Relaxed surfaces of ZnGeMoO6 (P42nm)

Miller indices refer to the conventional cell with roughly a = 4.6 Å, c = 9.0 Å. A slab's termination, or an adsorbate's site, needn't be the most stable one. Unless it was free, the lattice is the bulk crystal's, which may come from another functional.

A (110) slab (6 Ge, 6 Mo, 36 O and 6 Zn atoms), relaxed in r2SCAN:
54
Lattice="6.5005 0 0 0 8.8528 0 0 0 24.9402" pbc="T T F"
O 0 5.932 7.235
O 3.25 2.846 7.832
O 3.25 8.804 8.114
Mo 0 5.885 8.911
O 1.24 1.54 9.002
O 5.26 1.54 9.002
Mo 3.25 1.553 8.968
O 1.196 4.292 9.095
O 5.305 4.292 9.095
O 1.471 7.138 9.055
O 5.029 7.138 9.055
Ge 0 2.886 9.336
Zn 3.25 4.312 9.407
Zn 0 8.828 9.355
Ge 3.25 7.477 9.489
O 3.25 2.686 10.545
O 3.25 5.928 10.475
O 3.25 0 10.555
O 0 2.72 11.112
O 0 5.97 11.099
O 0 8.72 11.299
Zn 3.25 0.001 12.47
Mo 0 1.406 12.47
O 1.892 1.553 12.47
O 4.608 1.553 12.47
Ge 3.25 2.841 12.47
O 2.065 4.308 12.47
O 4.435 4.308 12.47
Zn 0 4.462 12.47
Mo 3.25 5.863 12.47
O 1.917 7.105 12.47
O 4.584 7.105 12.47
Ge 0 7.163 12.47
O 0 8.72 13.641
O 0 2.72 13.828
O 0 5.97 13.841
O 3.25 0 14.385
O 3.25 2.686 14.395
O 3.25 5.928 14.465
Zn 3.25 4.312 15.533
Ge 3.25 7.477 15.451
Ge 0 2.886 15.604
Zn 0 8.828 15.585
O 1.196 4.292 15.845
O 5.305 4.292 15.845
O 1.24 1.54 15.938
O 5.26 1.54 15.938
O 1.471 7.138 15.885
O 5.029 7.138 15.885
Mo 3.25 1.553 15.972
Mo 0 5.885 16.029
O 3.25 8.804 16.827
O 3.25 2.846 17.108
O 0 5.932 17.705

A (110) slab with OH added as an adsorbate (6 Ge, 1 H, 6 Mo, 37 O and 6 Zn atoms, net moment 1 μB), relaxed in r2SCAN with the first 33 atoms held:
56
Lattice="6.5005 0 0 0 8.8528 0 0 0 24.9402" pbc="T T F"
O 0 5.932 5.985
O 3.25 2.846 6.582
O 3.25 8.804 6.864
Mo 3.25 1.553 7.718
Mo 0 5.885 7.661
O 1.24 1.54 7.752
O 5.26 1.54 7.752
O 1.196 4.292 7.845
O 5.305 4.292 7.845
O 1.471 7.138 7.805
O 5.029 7.138 7.805
Ge 0 2.886 8.086
Zn 0 8.828 8.105
Zn 3.25 4.312 8.157
Ge 3.25 7.477 8.239
O 3.25 5.928 9.225
O 3.25 0 9.305
O 3.25 2.686 9.295
O 0 5.97 9.849
O 0 2.72 9.862
O 0 8.72 10.049
Zn 3.25 0.001 11.22
Mo 0 1.406 11.22
O 1.892 1.553 11.22
O 4.608 1.553 11.22
Ge 3.25 2.841 11.22
O 2.065 4.308 11.22
O 4.435 4.308 11.22
Zn 0 4.462 11.22
Mo 3.25 5.863 11.22
O 1.917 7.105 11.22
O 4.584 7.105 11.22
Ge 0 7.163 11.22
O 6.499 8.707 12.365
O 0.009 2.749 12.557
O 0.008 5.921 12.577
O 3.258 2.715 13.142
O 3.233 5.936 13.127
O 3.273 8.763 13.189
Zn 0.018 0.027 14.314
Ge 6.49 2.93 14.341
Ge 3.264 7.381 14.366
Zn 3.298 4.424 14.516
O 5.188 7.153 14.508
O 1.337 7.267 14.511
O 5.332 4.343 14.595
O 1.188 4.353 14.611
O 1.25 1.601 14.666
Mo 3.25 1.564 14.689
O 5.278 1.572 14.659
Mo 0.077 5.941 14.932
O 3.285 8.841 15.595
O 3.175 6.078 15.714
O 3.278 2.823 15.87
H 3.835 6.205 16.404
O 6.482 5.979 16.604

A (110) slab with OH added as an adsorbate (6 Ge, 1 H, 6 Mo, 37 O and 6 Zn atoms, net moment 1 μB), relaxed in r2SCAN with the first 33 atoms held:
56
Lattice="6.5005 0 0 0 8.8528 0 0 0 24.9402" pbc="T T F"
O 0 5.932 5.985
O 3.25 2.846 6.582
O 3.25 8.804 6.864
Mo 3.25 1.553 7.718
Mo 0 5.885 7.661
O 1.24 1.54 7.752
O 5.26 1.54 7.752
O 1.196 4.292 7.845
O 5.305 4.292 7.845
O 1.471 7.138 7.805
O 5.029 7.138 7.805
Ge 0 2.886 8.086
Zn 0 8.828 8.105
Zn 3.25 4.312 8.157
Ge 3.25 7.477 8.239
O 3.25 5.928 9.225
O 3.25 0 9.305
O 3.25 2.686 9.295
O 0 5.97 9.849
O 0 2.72 9.862
O 0 8.72 10.049
Zn 3.25 0.001 11.22
Mo 0 1.406 11.22
O 1.892 1.553 11.22
O 4.608 1.553 11.22
Ge 3.25 2.841 11.22
O 2.065 4.308 11.22
O 4.435 4.308 11.22
Zn 0 4.462 11.22
Mo 3.25 5.863 11.22
O 1.917 7.105 11.22
O 4.584 7.105 11.22
Ge 0 7.163 11.22
O 6.482 8.71 12.391
O 6.472 2.772 12.551
O 0.109 5.98 12.656
O 3.309 5.902 13.075
O 3.206 2.721 13.152
O 3.229 8.696 13.181
Zn 6.157 0.016 14.338
Ge 6.327 2.944 14.335
Ge 3.376 7.337 14.333
Zn 3.214 4.441 14.518
O 1.165 1.582 14.592
O 5.129 7.013 14.645
Mo 3.04 1.564 14.686
O 5.154 1.62 14.665
O 1.104 4.21 14.701
O 5.266 4.415 14.673
O 2.283 6.19 15.25
Mo 0.194 5.853 15.261
O 3.184 8.792 15.572
O 0.558 7.813 15.662
O 3.167 2.795 15.879
H 1.443 8.029 15.997
O 6.458 5.51 16.857

A (110) slab with OH added as an adsorbate (6 Ge, 1 H, 6 Mo, 37 O and 6 Zn atoms, net moment 1 μB), relaxed in r2SCAN with the first 33 atoms held:
56
Lattice="6.5005 0 0 0 8.8528 0 0 0 24.9402" pbc="T T F"
O 0 5.932 5.985
O 3.25 2.846 6.582
O 3.25 8.804 6.864
Mo 3.25 1.553 7.718
Mo 0 5.885 7.661
O 1.24 1.54 7.752
O 5.26 1.54 7.752
O 1.196 4.292 7.845
O 5.305 4.292 7.845
O 1.471 7.138 7.805
O 5.029 7.138 7.805
Ge 0 2.886 8.086
Zn 0 8.828 8.105
Zn 3.25 4.312 8.157
Ge 3.25 7.477 8.239
O 3.25 5.928 9.225
O 3.25 0 9.305
O 3.25 2.686 9.295
O 0 5.97 9.849
O 0 2.72 9.862
O 0 8.72 10.049
Zn 3.25 0.001 11.22
Mo 0 1.406 11.22
O 1.892 1.553 11.22
O 4.608 1.553 11.22
Ge 3.25 2.841 11.22
O 2.065 4.308 11.22
O 4.435 4.308 11.22
Zn 0 4.462 11.22
Mo 3.25 5.863 11.22
O 1.917 7.105 11.22
O 4.584 7.105 11.22
Ge 0 7.163 11.22
O 6.497 8.666 12.372
O 6.491 5.931 12.573
O 0.007 2.593 12.661
O 3.284 2.661 13.122
O 3.246 8.797 13.124
O 3.221 5.92 13.201
Zn 3.24 4.278 14.245
Ge 3.215 7.445 14.219
Zn 0.153 8.783 14.292
O 1.211 4.32 14.485
O 5.299 4.289 14.483
O 5.271 1.399 14.604
O 1.334 1.466 14.611
Ge 0.042 2.814 14.561
O 1.408 7.133 14.631
Mo 3.333 1.496 14.697
O 4.987 7.018 14.673
Mo 6.454 5.835 14.803
O 3.259 8.741 15.574
O 3.304 2.814 15.808
O 0.018 2.812 16.405
O 0.018 5.719 16.485
H 0.059 3.709 16.777

A (110) slab (6 Ge, 6 Mo, 36 O and 6 Zn atoms), relaxed in r2SCAN with the first 33 atoms held:
54
Lattice="6.5005 0 0 0 8.8528 0 0 0 24.9402" pbc="T T F"
O 0 5.932 5.985
O 3.25 2.846 6.582
O 3.25 8.804 6.864
Mo 3.25 1.553 7.718
Mo 0 5.885 7.661
O 1.24 1.54 7.752
O 5.26 1.54 7.752
O 1.196 4.292 7.845
O 5.305 4.292 7.845
O 1.471 7.138 7.805
O 5.029 7.138 7.805
Ge 0 2.886 8.086
Zn 0 8.828 8.105
Zn 3.25 4.312 8.157
Ge 3.25 7.477 8.239
O 3.25 5.928 9.225
O 3.25 0 9.305
O 3.25 2.686 9.295
O 0 5.97 9.849
O 0 2.72 9.862
O 0 8.72 10.049
Zn 3.25 0.001 11.22
Mo 0 1.406 11.22
O 1.892 1.553 11.22
O 4.608 1.553 11.22
Ge 3.25 2.841 11.22
O 2.065 4.308 11.22
O 4.435 4.308 11.22
Zn 0 4.462 11.22
Mo 3.25 5.863 11.22
O 1.917 7.105 11.22
O 4.584 7.105 11.22
Ge 0 7.163 11.22
O 6.498 8.723 12.391
O 0.008 2.724 12.575
O 6.488 5.979 12.602
O 3.313 2.684 13.144
O 3.281 8.839 13.14
O 3.202 5.922 13.204
Ge 3.204 7.464 14.21
Zn 0.274 0.017 14.312
Ge 0.08 2.894 14.35
Zn 3.251 4.311 14.282
O 1.22 4.321 14.581
O 5.326 4.256 14.608
O 1.415 7.225 14.614
O 5.358 1.503 14.68
O 1.338 1.601 14.693
Mo 3.391 1.554 14.722
O 4.911 6.971 14.729
Mo 6.441 5.876 14.786
O 3.287 8.811 15.574
O 3.343 2.841 15.862
O 0.093 5.925 16.455

A (110) slab (6 Ge, 6 Mo, 36 O and 6 Zn atoms), relaxed in HSE06+D4 with the first 33 atoms held:
54
Lattice="6.5005 0 0 0 8.8528 0 0 0 24.9402" pbc="T T F"
O 0 5.932 5.985
O 3.25 2.846 6.582
O 3.25 8.804 6.864
Mo 3.25 1.553 7.718
Mo 0 5.885 7.661
O 1.24 1.54 7.752
O 5.26 1.54 7.752
O 1.196 4.292 7.845
O 5.305 4.292 7.845
O 1.471 7.138 7.805
O 5.029 7.138 7.805
Ge 0 2.886 8.086
Zn 0 8.828 8.105
Zn 3.25 4.312 8.157
Ge 3.25 7.477 8.239
O 3.25 5.928 9.225
O 3.25 0 9.305
O 3.25 2.686 9.295
O 0 5.97 9.849
O 0 2.72 9.862
O 0 8.72 10.049
Zn 3.25 0.001 11.22
Mo 0 1.406 11.22
O 1.892 1.553 11.22
O 4.608 1.553 11.22
Ge 3.25 2.841 11.22
O 2.065 4.308 11.22
O 4.435 4.308 11.22
Zn 0 4.462 11.22
Mo 3.25 5.863 11.22
O 1.917 7.105 11.22
O 4.584 7.105 11.22
Ge 0 7.163 11.22
O 6.498 8.734 12.37
O 0.01 2.702 12.557
O 6.487 5.99 12.598
O 3.315 2.666 13.135
O 3.271 8.837 13.137
O 3.203 5.926 13.173
Zn 3.235 4.301 14.232
Ge 3.199 7.46 14.19
Zn 0.316 0.019 14.286
Ge 0.093 2.889 14.326
O 1.212 4.323 14.54
O 5.354 1.508 14.644
O 5.338 4.248 14.573
O 1.42 7.206 14.584
Mo 3.417 1.543 14.698
O 1.341 1.609 14.673
Mo 6.425 5.865 14.738
O 4.909 6.947 14.688
O 3.298 8.814 15.545
O 3.346 2.802 15.836
O 0.09 5.926 16.389

A (110) slab with OH added as an adsorbate (6 Ge, 1 H, 6 Mo, 37 O and 6 Zn atoms, net moment 1 μB), relaxed in HSE06+D4 with the first 33 atoms held:
56
Lattice="6.5005 0 0 0 8.8528 0 0 0 24.9402" pbc="T T F"
O 0 5.932 5.985
O 3.25 2.846 6.582
O 3.25 8.804 6.864
Mo 3.25 1.553 7.718
Mo 0 5.885 7.661
O 1.24 1.54 7.752
O 5.26 1.54 7.752
O 1.196 4.292 7.845
O 5.305 4.292 7.845
O 1.471 7.138 7.805
O 5.029 7.138 7.805
Ge 0 2.886 8.086
Zn 0 8.828 8.105
Zn 3.25 4.312 8.157
Ge 3.25 7.477 8.239
O 3.25 5.928 9.225
O 3.25 0 9.305
O 3.25 2.686 9.295
O 0 5.97 9.849
O 0 2.72 9.862
O 0 8.72 10.049
Zn 3.25 0.001 11.22
Mo 0 1.406 11.22
O 1.892 1.553 11.22
O 4.608 1.553 11.22
Ge 3.25 2.841 11.22
O 2.065 4.308 11.22
O 4.435 4.308 11.22
Zn 0 4.462 11.22
Mo 3.25 5.863 11.22
O 1.917 7.105 11.22
O 4.584 7.105 11.22
Ge 0 7.163 11.22
O 6.496 8.701 12.347
O 0.007 2.722 12.546
O 0.014 5.919 12.603
O 3.264 2.696 13.141
O 3.234 5.934 13.098
O 3.273 8.741 13.193
Zn 0.038 0.017 14.303
Ge 6.496 2.917 14.331
Ge 3.251 7.368 14.358
Zn 3.289 4.406 14.479
O 5.186 7.1 14.518
O 1.316 7.222 14.5
O 1.26 1.597 14.638
O 5.281 1.563 14.634
O 1.174 4.345 14.601
O 5.34 4.332 14.591
Mo 3.261 1.545 14.674
Mo 0.055 5.919 14.963
O 3.28 8.837 15.576
O 3.163 6.061 15.686
O 3.284 2.769 15.855
H 3.812 6.184 16.382
O 6.485 5.95 16.619
